Relaxed structures from a DFT study of the reaction SbH3(g) → SbH2* + H* (dissociative adsorption) at neighbouring atoms of two dimers in one row (bare Si and bare Si) on otherwise H-covered Si(001)-2×1

They can include metastable forms and reference structures, such as a clean host or a free molecule. Learned potentials proposed many of the starting structures, and made any amorphous part.

A slab (H49SbSi112), relaxed in r2SCAN+rVV10 with the first 64 atoms held:
162
Lattice="15.3748 0 0 0 15.3748 0 0 0 27.5" pbc="T T F"
H 1.922 0.789 6
H 5.766 0.789 6
H 9.609 0.789 6
H 13.453 0.789 6
H 1.922 3.055 6
H 5.766 3.055 6
H 9.609 3.055 6
H 13.453 3.055 6
H 1.922 4.633 6
H 5.766 4.633 6
H 9.609 4.633 6
H 13.453 4.633 6
H 1.922 6.899 6
H 5.766 6.899 6
H 9.609 6.899 6
H 13.453 6.899 6
H 1.922 8.476 6
H 5.766 8.476 6
H 9.609 8.476 6
H 13.453 8.476 6
H 1.922 10.742 6
H 5.766 10.742 6
H 9.609 10.742 6
H 13.453 10.742 6
H 1.922 12.32 6
H 5.766 12.32 6
H 9.609 12.32 6
H 13.453 12.32 6
H 1.922 14.586 6
H 5.766 14.586 6
H 9.609 14.586 6
H 13.453 14.586 6
Si 1.922 1.922 6.968
Si 5.766 1.922 6.968
Si 9.609 1.922 6.968
Si 13.453 1.922 6.968
Si 1.922 5.766 6.968
Si 5.766 5.766 6.968
Si 9.609 5.766 6.968
Si 13.453 5.766 6.968
Si 1.922 9.609 6.968
Si 5.766 9.609 6.968
Si 9.609 9.609 6.968
Si 13.453 9.609 6.968
Si 1.922 13.453 6.968
Si 5.766 13.453 6.968
Si 9.609 13.453 6.968
Si 13.453 13.453 6.968
Si 0 1.922 8.327
Si 3.844 1.922 8.327
Si 7.687 1.922 8.327
Si 11.531 1.922 8.327
Si 0 5.766 8.327
Si 3.844 5.766 8.327
Si 7.687 5.766 8.327
Si 11.531 5.766 8.327
Si 0 9.609 8.327
Si 3.844 9.609 8.327
Si 7.687 9.609 8.327
Si 11.531 9.609 8.327
Si 0 13.453 8.327
Si 3.844 13.453 8.327
Si 7.687 13.453 8.327
Si 11.531 13.453 8.327
Si 3.877 0 9.683
Si 7.654 0 9.684
Si 11.565 0.001 9.681
Si 15.343 0.001 9.681
Si 3.876 3.843 9.683
Si 7.654 3.844 9.684
Si 11.564 3.842 9.681
Si 15.342 3.843 9.682
Si 3.879 7.689 9.687
Si 7.653 7.689 9.687
Si 11.561 7.688 9.684
Si 15.343 7.688 9.684
Si 3.879 11.529 9.687
Si 7.653 11.53 9.687
Si 11.561 11.53 9.685
Si 15.344 11.531 9.684
Si 1.922 0.001 10.956
Si 9.611 0.003 10.953
Si 1.921 3.842 10.956
Si 9.61 3.842 10.954
Si 1.923 7.689 10.96
Si 9.606 7.692 10.963
Si 1.924 11.529 10.96
Si 9.606 11.526 10.963
Si 5.765 -0.001 11.126
Si 13.454 0.003 11.12
Si 5.765 3.843 11.126
Si 13.453 3.841 11.12
Si 5.766 7.693 11.134
Si 13.452 7.686 11.12
Si 5.767 11.525 11.135
Si 13.452 11.532 11.12
Si 1.922 1.921 12.273
Si 9.609 1.922 12.272
Si 1.92 5.764 12.27
Si 9.612 5.764 12.267
Si 1.925 9.609 12.281
Si 9.596 9.609 12.292
Si 1.921 13.454 12.271
Si 9.613 13.456 12.266
Si 5.765 1.922 12.529
Si 13.453 1.922 12.524
Si 5.763 5.766 12.528
Si 13.453 5.761 12.517
Si 13.451 9.609 12.517
Si 5.764 13.452 12.529
Si 13.454 13.458 12.517
Si 5.767 9.609 12.554
Si 0.108 1.921 13.765
Si 3.733 1.922 13.768
Si 7.798 1.922 13.767
Si 11.423 1.923 13.764
Si 0.104 5.761 13.759
Si 3.729 5.763 13.766
Si 7.799 5.758 13.756
Si 11.426 5.761 13.758
Si 0.1 9.609 13.759
Si 3.731 9.608 13.792
Si 7.792 9.609 13.818
Si 11.427 9.609 13.761
Si 0.105 13.457 13.759
Si 3.731 13.455 13.767
Si 7.802 13.46 13.757
Si 11.428 13.459 13.756
Si 0.714 -0.001 14.984
Si 3.122 0 14.987
Si 8.409 0.001 14.985
Si 10.817 0.001 14.983
Si 0.713 3.844 14.984
Si 3.122 3.843 14.987
Si 8.408 3.844 14.985
Si 10.816 3.844 14.983
Si 0.697 7.685 14.977
Si 3.101 7.676 14.989
Si 8.429 7.662 14.991
Si 10.836 7.684 14.98
Si 0.698 11.533 14.977
Si 3.102 11.541 14.989
Si 10.838 11.537 14.978
Si 8.433 11.555 14.988
H 11.355 -0.001 16.375
H 0.176 3.845 16.377
H 3.656 3.845 16.381
H 7.872 3.849 16.378
H 11.354 3.846 16.376
H 7.925 7.585 16.397
H 0.162 7.683 16.372
H 3.608 7.651 16.391
H 11.371 7.68 16.374
H 0.164 11.535 16.371
H 11.371 11.54 16.372
H 3.608 11.561 16.393
H 7.927 11.626 16.394
H 0.176 15.371 16.377
H 3.656 15.373 16.381
H 7.873 15.37 16.379
Sb 6.004 9.622 17.375
H 7.525 9.601 18.178

A slab (H49SbSi112, net moment 2 μB), relaxed in r2SCAN+rVV10 with the first 64 atoms held:
162
Lattice="15.3748 0 0 0 15.3748 0 0 0 27.5" pbc="T T F"
H 1.922 0.789 6
H 5.766 0.789 6
H 9.609 0.789 6
H 13.453 0.789 6
H 1.922 3.055 6
H 5.766 3.055 6
H 9.609 3.055 6
H 13.453 3.055 6
H 1.922 4.633 6
H 5.766 4.633 6
H 9.609 4.633 6
H 13.453 4.633 6
H 1.922 6.899 6
H 5.766 6.899 6
H 9.609 6.899 6
H 13.453 6.899 6
H 1.922 8.476 6
H 5.766 8.476 6
H 9.609 8.476 6
H 13.453 8.476 6
H 1.922 10.742 6
H 5.766 10.742 6
H 9.609 10.742 6
H 13.453 10.742 6
H 1.922 12.32 6
H 5.766 12.32 6
H 9.609 12.32 6
H 13.453 12.32 6
H 1.922 14.586 6
H 5.766 14.586 6
H 9.609 14.586 6
H 13.453 14.586 6
Si 1.922 1.922 6.968
Si 5.766 1.922 6.968
Si 9.609 1.922 6.968
Si 13.453 1.922 6.968
Si 1.922 5.766 6.968
Si 5.766 5.766 6.968
Si 9.609 5.766 6.968
Si 13.453 5.766 6.968
Si 1.922 9.609 6.968
Si 5.766 9.609 6.968
Si 9.609 9.609 6.968
Si 13.453 9.609 6.968
Si 1.922 13.453 6.968
Si 5.766 13.453 6.968
Si 9.609 13.453 6.968
Si 13.453 13.453 6.968
Si 0 1.922 8.327
Si 3.844 1.922 8.327
Si 7.687 1.922 8.327
Si 11.531 1.922 8.327
Si 0 5.766 8.327
Si 3.844 5.766 8.327
Si 7.687 5.766 8.327
Si 11.531 5.766 8.327
Si 0 9.609 8.327
Si 3.844 9.609 8.327
Si 7.687 9.609 8.327
Si 11.531 9.609 8.327
Si 0 13.453 8.327
Si 3.844 13.453 8.327
Si 7.687 13.453 8.327
Si 11.531 13.453 8.327
Si 3.877 0 9.684
Si 7.654 0 9.684
Si 11.564 0.001 9.682
Si 15.342 0.001 9.682
Si 3.877 3.843 9.683
Si 7.654 3.844 9.684
Si 11.564 3.843 9.682
Si 15.342 3.843 9.682
Si 3.878 7.688 9.686
Si 7.653 7.688 9.686
Si 11.562 7.688 9.684
Si 15.344 7.688 9.684
Si 3.878 11.53 9.686
Si 7.653 11.53 9.686
Si 11.562 11.53 9.684
Si 15.344 11.53 9.684
Si 1.922 0.001 10.956
Si 9.61 0.002 10.955
Si 1.922 3.843 10.956
Si 9.61 3.842 10.955
Si 1.924 7.689 10.961
Si 9.607 7.691 10.961
Si 1.923 11.529 10.961
Si 9.607 11.528 10.961
Si 5.765 0 11.126
Si 13.453 0.002 11.121
Si 5.765 3.844 11.126
Si 13.453 3.841 11.121
Si 5.766 7.691 11.132
Si 13.453 7.686 11.122
Si 5.766 11.527 11.132
Si 13.453 11.532 11.122
Si 1.922 1.922 12.273
Si 9.609 1.922 12.273
Si 1.921 5.764 12.271
Si 9.612 5.764 12.269
Si 1.927 9.609 12.282
Si 9.602 9.609 12.286
Si 1.921 13.454 12.271
Si 9.612 13.455 12.269
Si 5.765 1.922 12.528
Si 13.453 1.922 12.525
Si 5.764 5.766 12.527
Si 13.453 5.762 12.52
Si 5.766 9.609 12.546
Si 13.452 9.609 12.519
Si 5.764 13.452 12.527
Si 13.453 13.456 12.52
Si 0.109 1.922 13.766
Si 3.733 1.922 13.768
Si 7.797 1.922 13.768
Si 11.423 1.922 13.765
Si 0.105 5.762 13.761
Si 3.731 5.763 13.766
Si 7.799 5.761 13.76
Si 11.426 5.762 13.761
Si 0.103 9.609 13.762
Si 3.734 9.609 13.791
Si 7.794 9.609 13.798
Si 11.427 9.609 13.764
Si 0.105 13.456 13.761
Si 3.731 13.455 13.766
Si 7.799 13.457 13.76
Si 11.426 13.457 13.761
Si 0.715 0 14.985
Si 3.123 0 14.987
Si 8.407 0 14.985
Si 10.816 0 14.985
Si 0.715 3.844 14.985
Si 3.123 3.843 14.987
Si 8.408 3.844 14.985
Si 10.816 3.844 14.985
Si 0.702 7.685 14.98
Si 3.107 7.677 14.989
Si 8.424 7.671 14.987
Si 10.83 7.684 14.981
Si 0.702 11.533 14.98
Si 3.107 11.541 14.989
Si 8.424 11.547 14.987
Si 10.83 11.534 14.982
H 11.352 -0.001 16.378
H 0.178 3.845 16.379
H 3.659 3.846 16.381
H 7.872 3.848 16.379
H 11.353 3.845 16.378
H 7.912 7.623 16.39
H 0.167 7.683 16.374
H 3.617 7.651 16.392
H 11.363 7.681 16.376
H 0.167 11.535 16.374
H 11.364 11.538 16.376
H 3.616 11.569 16.392
H 7.91 11.592 16.39
H 0.178 15.373 16.378
H 3.658 15.373 16.381
H 7.872 15.37 16.379
Sb 5.915 9.626 17.535
H 7.453 9.616 18.306

A slab (H49SbSi112), relaxed in r2SCAN+rVV10 with the first 64 atoms held:
162
Lattice="15.3748 0 0 0 15.3748 0 0 0 27.5" pbc="T T F"
H 1.922 0.789 6
H 5.766 0.789 6
H 9.609 0.789 6
H 13.453 0.789 6
H 1.922 3.055 6
H 5.766 3.055 6
H 9.609 3.055 6
H 13.453 3.055 6
H 1.922 4.633 6
H 5.766 4.633 6
H 9.609 4.633 6
H 13.453 4.633 6
H 1.922 6.899 6
H 5.766 6.899 6
H 9.609 6.899 6
H 13.453 6.899 6
H 1.922 8.476 6
H 5.766 8.476 6
H 9.609 8.476 6
H 13.453 8.476 6
H 1.922 10.742 6
H 5.766 10.742 6
H 9.609 10.742 6
H 13.453 10.742 6
H 1.922 12.32 6
H 5.766 12.32 6
H 9.609 12.32 6
H 13.453 12.32 6
H 1.922 14.586 6
H 5.766 14.586 6
H 9.609 14.586 6
H 13.453 14.586 6
Si 1.922 1.922 6.968
Si 5.766 1.922 6.968
Si 9.609 1.922 6.968
Si 13.453 1.922 6.968
Si 1.922 5.766 6.968
Si 5.766 5.766 6.968
Si 9.609 5.766 6.968
Si 13.453 5.766 6.968
Si 1.922 9.609 6.968
Si 5.766 9.609 6.968
Si 9.609 9.609 6.968
Si 13.453 9.609 6.968
Si 1.922 13.453 6.968
Si 5.766 13.453 6.968
Si 9.609 13.453 6.968
Si 13.453 13.453 6.968
Si 0 1.922 8.327
Si 3.844 1.922 8.327
Si 7.687 1.922 8.327
Si 11.531 1.922 8.327
Si 0 5.766 8.327
Si 3.844 5.766 8.327
Si 7.687 5.766 8.327
Si 11.531 5.766 8.327
Si 0 9.609 8.327
Si 3.844 9.609 8.327
Si 7.687 9.609 8.327
Si 11.531 9.609 8.327
Si 0 13.453 8.327
Si 3.844 13.453 8.327
Si 7.687 13.453 8.327
Si 11.531 13.453 8.327
Si 3.877 0 9.684
Si 7.654 0 9.684
Si 11.565 0.001 9.682
Si 15.343 0 9.684
Si 3.876 3.844 9.684
Si 7.654 3.844 9.684
Si 11.564 3.843 9.684
Si 15.342 3.844 9.684
Si 3.877 7.688 9.684
Si 7.654 7.688 9.684
Si 11.564 7.687 9.683
Si 15.342 7.687 9.684
Si 3.876 11.531 9.684
Si 7.654 11.531 9.684
Si 11.563 11.531 9.684
Si 15.342 11.531 9.684
Si 1.923 0 10.958
Si 9.61 0.002 10.955
Si 1.922 3.844 10.959
Si 9.61 3.843 10.957
Si 1.922 7.688 10.959
Si 9.61 7.686 10.956
Si 1.922 11.531 10.959
Si 9.608 11.529 10.959
Si 5.765 -0.001 11.127
Si 13.453 0.002 11.124
Si 5.765 3.844 11.125
Si 13.453 3.844 11.126
Si 5.765 7.689 11.128
Si 13.452 7.686 11.124
Si 5.765 11.53 11.127
Si 13.452 11.531 11.126
Si 1.922 1.922 12.274
Si 9.609 1.922 12.273
Si 1.922 5.766 12.274
Si 9.61 5.765 12.272
Si 1.922 9.609 12.276
Si 9.606 9.607 12.274
Si 1.922 13.453 12.275
Si 9.612 13.454 12.27
Si 5.765 1.922 12.527
Si 13.452 1.922 12.528
Si 5.765 5.765 12.527
Si 13.452 5.766 12.528
Si 5.764 9.611 12.532
Si 13.451 9.607 12.525
Si 5.764 13.451 12.529
Si 13.453 13.456 12.524
Si 0.109 1.922 13.767
Si 3.734 1.922 13.768
Si 7.796 1.922 13.766
Si 11.421 1.922 13.768
Si 0.109 5.766 13.768
Si 3.734 5.766 13.768
Si 7.797 5.766 13.763
Si 11.421 5.766 13.768
Si 0.106 9.607 13.765
Si 3.733 9.611 13.773
Si 7.796 9.608 13.77
Si 11.42 9.606 13.766
Si 0.106 13.455 13.764
Si 3.733 13.452 13.772
Si 7.8 13.451 13.761
Si 11.423 13.457 13.764
Si 0.717 0 14.987
Si 3.125 0 14.988
Si 8.404 -0.001 14.984
Si 10.812 0 14.988
Si 0.717 3.844 14.987
Si 3.126 3.844 14.987
Si 8.404 3.844 14.985
Si 10.812 3.844 14.987
Si 0.716 7.688 14.987
Si 3.125 7.688 14.99
Si 8.402 7.684 14.988
Si 10.81 7.687 14.989
Si 0.706 11.532 14.982
Si 3.111 11.532 14.989
Si 8.406 11.531 14.988
Si 10.812 11.533 14.976
H 0.181 -0.001 16.381
H 3.661 0 16.382
H 11.347 -0.002 16.382
H 0.182 3.843 16.381
H 3.661 3.844 16.381
H 7.867 3.845 16.379
H 11.347 3.844 16.381
H 0.179 7.688 16.381
H 3.659 7.687 16.384
H 7.864 7.67 16.38
H 11.347 7.688 16.383
H 0.17 11.532 16.376
H 3.623 11.534 16.391
H 11.339 11.532 16.374
H 7.866 15.372 16.378
H 5.969 11.263 16.933
Sb 7.561 11.655 17.436
H 7.923 9.998 17.68

A slab (H49SbSi112), relaxed in r2SCAN+rVV10 with the first 64 atoms held:
162
Lattice="15.3748 0 0 0 15.3748 0 0 0 27.5" pbc="T T F"
H 1.922 0.789 6
H 5.766 0.789 6
H 9.609 0.789 6
H 13.453 0.789 6
H 1.922 3.055 6
H 5.766 3.055 6
H 9.609 3.055 6
H 13.453 3.055 6
H 1.922 4.633 6
H 5.766 4.633 6
H 9.609 4.633 6
H 13.453 4.633 6
H 1.922 6.899 6
H 5.766 6.899 6
H 9.609 6.899 6
H 13.453 6.899 6
H 1.922 8.476 6
H 5.766 8.476 6
H 9.609 8.476 6
H 13.453 8.476 6
H 1.922 10.742 6
H 5.766 10.742 6
H 9.609 10.742 6
H 13.453 10.742 6
H 1.922 12.32 6
H 5.766 12.32 6
H 9.609 12.32 6
H 13.453 12.32 6
H 1.922 14.586 6
H 5.766 14.586 6
H 9.609 14.586 6
H 13.453 14.586 6
Si 1.922 1.922 6.968
Si 5.766 1.922 6.968
Si 9.609 1.922 6.968
Si 13.453 1.922 6.968
Si 1.922 5.766 6.968
Si 5.766 5.766 6.968
Si 9.609 5.766 6.968
Si 13.453 5.766 6.968
Si 1.922 9.609 6.968
Si 5.766 9.609 6.968
Si 9.609 9.609 6.968
Si 13.453 9.609 6.968
Si 1.922 13.453 6.968
Si 5.766 13.453 6.968
Si 9.609 13.453 6.968
Si 13.453 13.453 6.968
Si 0 1.922 8.327
Si 3.844 1.922 8.327
Si 7.687 1.922 8.327
Si 11.531 1.922 8.327
Si 0 5.766 8.327
Si 3.844 5.766 8.327
Si 7.687 5.766 8.327
Si 11.531 5.766 8.327
Si 0 9.609 8.327
Si 3.844 9.609 8.327
Si 7.687 9.609 8.327
Si 11.531 9.609 8.327
Si 0 13.453 8.327
Si 3.844 13.453 8.327
Si 7.687 13.453 8.327
Si 11.531 13.453 8.327
Si 3.876 0 9.684
Si 7.654 0 9.684
Si 11.564 0 9.684
Si 15.342 0 9.685
Si 3.876 3.843 9.684
Si 7.655 3.844 9.684
Si 11.565 3.843 9.683
Si 15.342 3.844 9.684
Si 3.876 7.687 9.684
Si 7.654 7.688 9.684
Si 11.564 7.687 9.684
Si 15.341 7.688 9.685
Si 3.876 11.531 9.684
Si 7.654 11.531 9.684
Si 11.566 11.532 9.682
Si 15.342 11.531 9.685
Si 1.922 0.001 10.959
Si 9.609 0 10.958
Si 1.922 3.844 10.958
Si 9.61 3.842 10.956
Si 1.921 7.688 10.959
Si 9.609 7.688 10.957
Si 1.922 11.531 10.959
Si 9.611 11.533 10.955
Si 5.765 0 11.126
Si 13.453 0 11.127
Si 5.765 3.843 11.125
Si 13.453 3.843 11.126
Si 5.764 7.688 11.125
Si 13.452 7.687 11.127
Si 5.765 11.531 11.126
Si 13.452 11.53 11.127
Si 1.923 1.923 12.276
Si 9.609 1.922 12.273
Si 1.92 5.766 12.273
Si 9.611 5.765 12.271
Si 1.922 9.609 12.276
Si 9.61 9.612 12.269
Si 1.922 13.453 12.275
Si 9.609 13.453 12.273
Si 5.766 1.922 12.528
Si 13.453 1.922 12.529
Si 5.764 5.766 12.525
Si 13.451 5.764 12.527
Si 5.763 9.609 12.528
Si 13.45 9.608 12.53
Si 5.765 13.453 12.528
Si 13.452 13.452 12.528
Si 0.11 1.923 13.769
Si 3.736 1.923 13.77
Si 7.797 1.923 13.767
Si 11.421 1.921 13.767
Si 0.108 5.764 13.767
Si 3.733 5.766 13.765
Si 7.797 5.767 13.76
Si 11.42 5.763 13.768
Si 0.107 9.61 13.767
Si 3.734 9.608 13.773
Si 7.798 9.611 13.758
Si 11.417 9.609 13.771
Si 0.109 13.453 13.768
Si 3.734 13.453 13.768
Si 7.796 13.452 13.767
Si 11.42 13.451 13.769
Si 0.718 0 14.988
Si 3.126 0 14.988
Si 8.404 0 14.986
Si 10.813 -0.001 14.987
Si 0.72 3.845 14.989
Si 3.13 3.847 14.989
Si 8.403 3.847 14.985
Si 10.812 3.842 14.988
Si 0.712 7.687 14.985
Si 3.119 7.685 14.987
Si 8.391 7.69 14.986
Si 10.8 7.683 14.984
Si 0.717 11.531 14.987
Si 3.125 11.532 14.99
Si 8.4 11.529 14.987
Si 10.809 11.53 14.991
H 0.182 -0.001 16.381
H 3.661 0 16.382
H 7.869 0 16.38
H 11.348 0 16.381
H 0.184 3.846 16.382
H 7.866 3.849 16.379
H 11.35 3.84 16.38
H 3.674 3.86 16.381
H 0.178 7.686 16.38
H 3.642 7.679 16.385
H 11.324 7.685 16.383
H 0.181 11.531 16.381
H 3.658 11.534 16.385
H 7.857 11.528 16.377
H 11.348 11.534 16.384
H 6.138 8.611 16.98
Sb 7.462 7.611 17.41
H 8.392 8.982 17.849
